Relaxed structures from a DFT study of SiFI adsorbed on Si-terminated hexagonal MoSi2(10-11)

They can include metastable forms and reference structures, such as a clean host or a free molecule. Learned potentials proposed many of the starting structures, and made any amorphous part.

A slab (FIMo18Si43), relaxed in rev-vdW-DF2 with the first 27 atoms held:
63
Lattice="10.3614 0 0 -1.1248 10.3002 0 0 0 22.5" pbc="T T F"
Si 4.466 0.665 6
Si 9.451 2.389 6.018
Si 7.545 4.098 6
Si 2.169 5.822 6.018
Si 0.262 7.532 6
Si 5.248 9.255 6.018
Si 1.502 1.751 6.596
Si 4.58 5.184 6.596
Si 7.659 8.617 6.596
Si 7.383 1.099 7.139
Mo 5.476 2.832 7.148
Si 0.1 4.532 7.139
Mo 8.555 6.265 7.148
Si 3.179 7.965 7.139
Mo 1.273 9.699 7.148
Mo 9.818 0.487 7.717
Mo 2.536 3.92 7.717
Mo 5.614 7.354 7.717
Si 3.408 1.566 8.296
Mo 8.417 3.292 8.287
Si 6.487 4.999 8.296
Mo 1.134 6.726 8.287
Si -0.796 8.433 8.296
Mo 4.213 10.159 8.287
Si 0.491 2.657 8.839
Si 3.57 6.09 8.839
Si 6.649 9.524 8.839
Si 1.379 0.375 9.372
Si 6.363 2.109 9.419
Si 4.464 3.806 9.371
Si 9.453 5.536 9.426
Si 7.55 7.233 9.362
Si 2.156 8.964 9.412
Si 4.552 8.345 10.037
Si 8.769 1.475 10.083
Si 1.491 4.904 10.076
Mo 2.34 2.552 10.474
Mo 5.416 5.996 10.485
Mo 8.511 9.403 10.532
Si 4.27 0.841 10.588
Si 7.344 4.253 10.564
Si 0.053 7.718 10.693
Mo 6.686 0.205 11.123
Mo 2.519 7.063 11.106
Mo 9.782 3.614 11.202
Mo 5.253 3.064 11.607
Mo 8.284 6.441 11.58
Mo 1.132 9.947 11.64
Si 6.39 8.158 11.822
Si 0.306 1.241 11.852
Si 3.378 4.726 11.85
Si 7.634 2.429 12.245
Si 3.52 9.24 12.204
Si 0.319 5.801 12.268
Si 8.622 0.091 12.798
Si 3.248 1.78 12.833
Si 1.51 3.436 12.818
Si 6.267 5.144 12.823
Si 4.54 6.9 12.849
Si 8.598 8.346 13.099
Si 0.361 9.13 13.842
I 1.056 6.719 14.826
F 0.363 9.898 15.267

A slab (FIMo18Si43), relaxed in rev-vdW-DF2 with the first 27 atoms held:
63
Lattice="10.3614 0 0 -1.1248 10.3002 0 0 0 22.5" pbc="T T F"
Si 4.466 0.665 6
Si 9.451 2.389 6.018
Si 7.545 4.098 6
Si 2.169 5.822 6.018
Si 0.262 7.532 6
Si 5.248 9.255 6.018
Si 1.502 1.751 6.596
Si 4.58 5.184 6.596
Si 7.659 8.617 6.596
Si 7.383 1.099 7.139
Mo 5.476 2.832 7.148
Si 0.1 4.532 7.139
Mo 8.555 6.265 7.148
Si 3.179 7.965 7.139
Mo 1.273 9.699 7.148
Mo 9.818 0.487 7.717
Mo 2.536 3.92 7.717
Mo 5.614 7.354 7.717
Si 3.408 1.566 8.296
Mo 8.417 3.292 8.287
Si 6.487 4.999 8.296
Mo 1.134 6.726 8.287
Si -0.796 8.433 8.296
Mo 4.213 10.159 8.287
Si 0.491 2.657 8.839
Si 3.57 6.09 8.839
Si 6.649 9.524 8.839
Si 1.389 0.372 9.372
Si 6.369 2.102 9.417
Si 4.473 3.804 9.373
Si 9.447 5.524 9.421
Si 7.539 7.254 9.357
Si 2.156 8.968 9.427
Si 8.768 1.477 10.081
Si 1.486 4.913 10.061
Si 4.561 8.339 10.082
Mo 2.34 2.561 10.484
Mo 5.45 5.981 10.512
Mo 8.502 9.425 10.47
Si 4.261 0.823 10.573
Si 7.341 4.277 10.625
Si 0.064 7.706 10.601
Mo 9.775 3.626 11.147
Mo 6.695 0.191 11.173
Mo 2.496 7.055 11.154
Mo 5.235 3.014 11.603
Mo 8.366 6.521 11.646
Mo 1.051 9.926 11.609
Si 0.312 1.287 11.849
Si 3.35 4.699 11.849
Si 6.46 8.154 11.843
Si 7.656 2.373 12.215
Si 0.415 5.801 12.214
Si 3.44 9.29 12.243
Si 8.764 0.037 12.823
Si 3.197 1.731 12.825
Si 4.489 6.953 12.801
Si 9.38 8.676 12.837
Si 1.458 3.464 12.86
Si 5.815 4.996 12.994
Si 7.871 5.87 13.99
F 8.629 4.645 14.743
I 7.306 7.341 15.908

A slab (FIMo18Si43), relaxed in rev-vdW-DF2 with the first 27 atoms held:
63
Lattice="10.3614 0 0 -1.1248 10.3002 0 0 0 22.5" pbc="T T F"
Si 4.466 0.665 6
Si 9.451 2.389 6.018
Si 7.545 4.098 6
Si 2.169 5.822 6.018
Si 0.262 7.532 6
Si 5.248 9.255 6.018
Si 1.502 1.751 6.596
Si 4.58 5.184 6.596
Si 7.659 8.617 6.596
Si 7.383 1.099 7.139
Mo 5.476 2.832 7.148
Si 0.1 4.532 7.139
Mo 8.555 6.265 7.148
Si 3.179 7.965 7.139
Mo 1.273 9.699 7.148
Mo 9.818 0.487 7.717
Mo 2.536 3.92 7.717
Mo 5.614 7.354 7.717
Si 3.408 1.566 8.296
Mo 8.417 3.292 8.287
Si 6.487 4.999 8.296
Mo 1.134 6.726 8.287
Si -0.796 8.433 8.296
Mo 4.213 10.159 8.287
Si 0.491 2.657 8.839
Si 3.57 6.09 8.839
Si 6.649 9.524 8.839
Si 1.391 0.362 9.377
Si 6.367 2.112 9.425
Si 4.467 3.812 9.373
Si 9.437 5.54 9.432
Si 7.551 7.242 9.364
Si 2.142 8.96 9.435
Si 8.772 1.479 10.076
Si 1.47 4.936 10.128
Si 4.557 8.357 10.094
Mo 2.339 2.553 10.466
Mo 5.408 5.997 10.483
Mo 8.507 9.423 10.46
Si 4.275 0.85 10.572
Si 7.347 4.283 10.586
Si 0.089 7.648 10.657
Mo 6.712 0.213 11.16
Mo 9.784 3.61 11.168
Mo 2.56 7.065 11.233
Mo 5.259 3.05 11.612
Mo 8.316 6.499 11.599
Mo 1.057 9.912 11.626
Si 0.327 1.271 11.835
Si 3.38 4.674 11.808
Si 6.493 8.181 11.816
Si 7.666 2.422 12.227
Si 3.49 9.368 12.241
Si 0.225 5.719 12.443
Si 8.759 0.047 12.816
Si 3.227 1.733 12.827
Si 1.49 3.429 12.824
Si 6.316 5.164 12.835
Si 9.313 8.62 12.808
Si 4.648 6.939 12.853
Si 1.912 6.767 13.7
F 1.519 8.076 14.581
I 2.825 5.379 15.58

A slab (FIMo18Si43), relaxed in rev-vdW-DF2 with the first 27 atoms held:
63
Lattice="10.3614 0 0 -1.1248 10.3002 0 0 0 22.5" pbc="T T F"
Si 4.466 0.665 6
Si 9.451 2.389 6.018
Si 7.545 4.098 6
Si 2.169 5.822 6.018
Si 0.262 7.532 6
Si 5.248 9.255 6.018
Si 1.502 1.751 6.596
Si 4.58 5.184 6.596
Si 7.659 8.617 6.596
Si 7.383 1.099 7.139
Mo 5.476 2.832 7.148
Si 0.1 4.532 7.139
Mo 8.555 6.265 7.148
Si 3.179 7.965 7.139
Mo 1.273 9.699 7.148
Mo 9.818 0.487 7.717
Mo 2.536 3.92 7.717
Mo 5.614 7.354 7.717
Si 3.408 1.566 8.296
Mo 8.417 3.292 8.287
Si 6.487 4.999 8.296
Mo 1.134 6.726 8.287
Si -0.796 8.433 8.296
Mo 4.213 10.159 8.287
Si 0.491 2.657 8.839
Si 3.57 6.09 8.839
Si 6.649 9.524 8.839
Si 1.395 0.373 9.367
Si 6.355 2.087 9.416
Si 4.462 3.788 9.422
Si 9.442 5.534 9.405
Si 7.541 7.23 9.374
Si 2.176 8.982 9.403
Si 8.756 1.457 10.018
Si 1.464 4.901 10.035
Si 4.57 8.329 10.066
Si 7.366 4.229 10.526
Si 0.053 7.683 10.545
Mo 8.501 9.418 10.485
Si 4.274 0.853 10.63
Mo 2.378 2.558 10.556
Mo 5.428 5.936 10.568
Mo 6.716 0.171 11.147
Mo 9.79 3.609 11.111
Mo 2.459 7.083 11.088
Mo 8.381 6.47 11.596
Mo 1.008 9.873 11.59
Mo 5.367 3.062 11.708
Si 0.162 1.235 11.802
Si 3.312 4.732 11.847
Si 6.496 8.119 11.853
Si 7.758 2.373 12.197
Si 0.416 5.847 12.218
Si 3.41 9.256 12.208
Si 4.444 7.037 12.739
Si 1.333 3.539 12.844
Si 6.748 5.048 12.834
Si 9.364 8.559 12.818
Si 7.61 10.279 12.885
Si 2.407 1.479 13.037
Si 4.678 4.987 13.812
I 4.702 1.837 14.305
F 4.295 4.834 15.377
